Relaxed structures from a DFT study of SF6 adsorbed on a free monolayer of WSe2

They can include metastable forms and reference structures, such as a clean host or a free molecule. Learned potentials proposed many of the starting structures, and made any amorphous part.

A slab (F6SSe32W16), relaxed in r2SCAN+rVV10 with the first atom held:
55
Lattice="13.1999 0 0 -6.5999 11.4314 0 0 0 24" pbc="T T F"
Se 1.65 0.953 5
Se 4.95 0.953 5.001
Se 8.249 0.953 5
Se 11.55 0.952 5.001
Se 0.001 3.809 5
Se 3.3 3.81 5.002
Se 6.599 3.81 5.002
Se 9.899 3.81 5
Se -1.65 6.667 4.998
Se 1.65 6.667 5.001
Se 4.95 6.668 5.002
Se 8.249 6.667 5.001
Se -3.3 9.525 4.999
Se 0 9.525 4.998
Se 3.301 9.525 5
Se 6.599 9.525 5
W 0 1.904 6.665
W 3.3 1.904 6.666
W 6.6 1.904 6.666
W 9.899 1.905 6.665
W -1.65 4.762 6.663
W 1.65 4.763 6.666
W 4.95 4.763 6.667
W 8.25 4.763 6.666
W -3.3 7.62 6.664
W 0 7.62 6.664
W 3.299 7.62 6.666
W 6.6 7.62 6.666
W -4.95 10.478 6.663
W -1.65 10.478 6.664
W 1.65 10.478 6.663
W 4.95 10.478 6.665
Se 4.95 0.95 8.331
Se 1.65 0.951 8.33
Se 8.25 0.951 8.33
Se 11.55 0.952 8.33
Se -0.001 3.81 8.33
Se 3.299 3.81 8.331
Se 6.6 3.809 8.331
Se 9.9 3.81 8.33
Se -1.65 6.665 8.326
Se 1.648 6.669 8.331
Se 4.95 6.668 8.331
Se 8.252 6.669 8.331
Se -3.301 9.526 8.327
Se 0.001 9.526 8.326
Se 3.299 9.526 8.33
Se 6.601 9.526 8.33
F -2.732 7.91 11.399
F -0.504 7.918 11.365
F -1.625 9.843 11.393
S -1.606 8.552 12.296
F -1.587 7.261 13.195
F -2.707 9.185 13.224
F -0.481 9.193 13.189

A slab (F6SSe32W16), relaxed in r2SCAN+rVV10 with the first atom held:
55
Lattice="13.1999 0 0 -6.5999 11.4314 0 0 0 24" pbc="T T F"
Se 1.65 0.953 5
Se 4.95 0.952 4.999
Se 8.25 0.952 4.999
Se 11.551 0.953 4.999
Se 0 3.81 4.999
Se 3.3 3.81 4.999
Se 6.6 3.81 4.998
Se 9.9 3.81 4.999
Se -1.649 6.668 4.998
Se 1.651 6.668 4.998
Se 4.95 6.668 4.997
Se 8.25 6.668 4.997
Se -3.3 9.527 4.998
Se 0 9.527 4.998
Se 3.3 9.526 4.999
Se 6.6 9.527 4.998
W 0 1.905 6.664
W 3.3 1.905 6.664
W 6.6 1.905 6.663
W 9.9 1.905 6.663
W -1.65 4.763 6.663
W 1.65 4.763 6.664
W 4.95 4.763 6.662
W 8.25 4.763 6.663
W -3.299 7.621 6.662
W 0.001 7.621 6.662
W 3.301 7.621 6.663
W 6.599 7.621 6.661
W -4.95 10.479 6.664
W -1.65 10.479 6.663
W 1.65 10.479 6.663
W 4.95 10.479 6.664
Se 1.65 0.952 8.328
Se 4.95 0.952 8.328
Se 8.25 0.953 8.328
Se 11.55 0.953 8.329
Se 0 3.811 8.329
Se 3.301 3.811 8.328
Se 6.599 3.81 8.326
Se 9.901 3.81 8.328
Se -1.648 6.669 8.326
Se 1.65 6.669 8.328
Se 4.951 6.668 8.328
Se 8.249 6.67 8.323
Se -3.3 9.525 8.328
Se 0 9.526 8.328
Se 3.3 9.526 8.328
Se 6.6 9.525 8.328
F 8.074 4.752 11.226
F -3.209 5.889 11.232
F 8.111 6.871 11.911
S 8.887 5.56 12.308
F 9.664 4.249 12.701
F 7.785 5.231 13.381
F -3.501 6.367 13.387

A slab (F6SSe32W16), relaxed in r2SCAN+rVV10 with the first atom held:
55
Lattice="13.1999 0 0 -6.5999 11.4314 0 0 0 24" pbc="T T F"
Se 1.65 0.953 5
Se 4.95 0.952 5.001
Se 8.249 0.952 5
Se 11.55 0.952 5
Se -0.001 3.81 5
Se 3.3 3.81 5
Se 6.599 3.81 5
Se 9.9 3.81 5
Se -1.65 6.667 5
Se 1.65 6.668 4.999
Se 4.95 6.668 5
Se 8.249 6.668 4.999
Se -3.3 9.527 5
Se -0.001 9.526 5
Se 3.3 9.526 5
Se 6.6 9.526 5
W 0 1.905 6.664
W 3.3 1.905 6.665
W 6.6 1.905 6.665
W 9.9 1.904 6.664
W -1.65 4.762 6.665
W 1.65 4.763 6.664
W 4.95 4.763 6.665
W 8.249 4.763 6.664
W -3.301 7.621 6.663
W 0 7.62 6.664
W 3.3 7.621 6.663
W 6.6 7.62 6.664
W -4.95 10.479 6.665
W -1.65 10.478 6.665
W 1.649 10.478 6.665
W 4.95 10.479 6.665
Se 1.649 0.952 8.329
Se 4.95 0.952 8.33
Se 8.25 0.952 8.329
Se 11.55 0.953 8.329
Se 0.001 3.808 8.329
Se 3.299 3.81 8.33
Se 6.6 3.81 8.329
Se 9.898 3.809 8.328
Se -1.652 6.669 8.327
Se 1.651 6.669 8.328
Se 4.95 6.668 8.329
Se 8.25 6.668 8.329
Se -3.301 9.525 8.329
Se 0 9.525 8.33
Se 3.3 9.525 8.329
Se 6.6 9.526 8.329
F -1.801 4.679 11.209
F 0.079 5.878 11.229
F -1.797 6.73 12.073
S -0.962 5.418 12.319
F -0.127 4.106 12.559
F -2.001 4.959 13.408
F -0.126 6.157 13.428

A slab (F6SSe32W16), relaxed in r2SCAN+rVV10 with the first atom held:
55
Lattice="13.1999 0 0 -6.5999 11.4314 0 0 0 24" pbc="T T F"
Se 1.65 0.953 5
Se 4.949 0.953 5.002
Se 8.248 0.953 5
Se 11.549 0.953 4.999
Se -0.001 3.811 5
Se 3.299 3.81 5.002
Se 6.599 3.811 5.002
Se 9.899 3.811 5
Se -1.651 6.669 5.001
Se 1.649 6.668 5
Se 4.949 6.668 5
Se 8.249 6.668 5
Se -3.3 9.526 5
Se -0.001 9.526 5
Se 3.299 9.526 4.999
Se 6.599 9.526 5
W -0.001 1.906 6.663
W 3.299 1.905 6.666
W 6.599 1.905 6.666
W 9.899 1.906 6.663
W -1.651 4.763 6.665
W 1.649 4.763 6.665
W 4.949 4.764 6.666
W 8.249 4.763 6.665
W -3.301 7.621 6.665
W -0.001 7.621 6.665
W 3.299 7.621 6.664
W 6.599 7.621 6.664
W -4.951 10.479 6.664
W -1.651 10.479 6.665
W 1.649 10.479 6.664
W 4.949 10.479 6.664
Se 1.648 0.952 8.33
Se 4.949 0.953 8.33
Se 8.251 0.952 8.33
Se 11.549 0.955 8.326
Se -0.001 3.81 8.329
Se 3.299 3.811 8.33
Se 6.599 3.811 8.33
Se 9.899 3.81 8.329
Se -1.651 6.668 8.329
Se 1.65 6.669 8.329
Se 4.949 6.67 8.33
Se 8.249 6.669 8.329
Se -3.301 9.526 8.33
Se 0 9.527 8.329
Se 3.297 9.525 8.327
Se 6.6 9.525 8.327
F 4.94 9.223 11.42
F 3.821 11.149 11.396
F 6.049 11.154 11.382
S 4.942 10.523 12.309
F 11.545 0.392 13.195
F 3.837 9.894 13.234
F 6.062 9.898 13.22
